Relaxed crystal structures

Ca2PbS3 (P-3m1), relaxed in r2SCAN:
{"group": "P-3m1", "cell": {"a": 4.084, "c": 10.122}, "sites": [["Pb", "1a", 0, 0, 0], ["Ca", "2d", "1/3", "2/3", 0.339], ["S", "2d", "1/3", "2/3", 0.8194], ["S", "1b", 0, 0, 0.5]]}

Th2ZrS6 (P-62m), relaxed in r2SCAN:
{"group": "P-62m", "cell": {"a": 7.312, "c": 4.045}, "sites": [["Th", "2c", "1/3", "2/3", 0], ["Zr", "1b", 0, 0, 0.5], ["S", "3f", 0.2442, 0, 0], ["S", "3g", 0.5986, 0, 0.5]]}

PbIr2S4 (Fd-3m), relaxed in r2SCAN:
{"group": "Fd-3m", "origin": 2, "cell": {"a": 10.588}, "sites": [["Pb", "8a", 0.125, 0.125, 0.125], ["Ir", "16d", 0.5, 0.5, 0.5], ["S", "32e", 0.2751, 0.2751, 0.2751]]}

SrIr2S4 (Fd-3m), relaxed in r2SCAN:
{"group": "Fd-3m", "origin": 2, "cell": {"a": 10.621}, "sites": [["Sr", "8a", 0.125, 0.125, 0.125], ["Ir", "16d", 0.5, 0.5, 0.5], ["S", "32e", 0.2751, 0.2751, 0.2751]]}

SrPbZr2S6 (Pmc21), relaxed in r2SCAN:
{"group": "Pmc2_1", "cell": {"a": 9.799, "b": 6.76, "c": 7.124}, "sites": [["Pb", "2a", 0, 0.7307, 0.069], ["Sr", "2b", 0.5, 0.774, 0.922], ["Zr", "4c", 0.2499, 0.2495, -0.0023], ["S", "2a", 0, 0.8577, 0.4785], ["S", "2b", 0.5, 0.6518, 0.5209], ["S", "4c", 0.1988, 0.4386, 0.3073], ["S", "4c", 0.3016, 0.057, 0.6984]]}

Pt2ZrS4 (I41/a), relaxed in r2SCAN:
{"group": "I4_1/a", "origin": 2, "cell": {"a": 6.659, "c": 11.462}, "sites": [["Zr", "4b", 0, 0.25, 0.625], ["Pt", "8c", 0, 0, 0], ["S", "16f", 0.312, 0.0925, 0.0716]]}

Ca2PbS3 (Immm), relaxed in r2SCAN:
{"group": "Immm", "cell": {"a": 4.083, "b": 12.347, "c": 5.819}, "sites": [["Pb", "2a", 0, 0, 0], ["Ca", "4g", 0, 0.3345, 0], ["S", "2c", 0.5, 0.5, 0], ["S", "4h", 0, 0.3245, 0.5]]}

PbHfS3 (Pnma), relaxed in r2SCAN:
{"group": "Pnma", "cell": {"a": 7.042, "b": 9.726, "c": 6.737}, "sites": [["Pb", "4c", 0.0677, 0.25, 0.9812], ["Hf", "4b", 0, 0, 0.5], ["S", "4c", 0.4806, 0.25, 0.1037], ["S", "8d", 0.3035, 0.0508, 0.692]]}
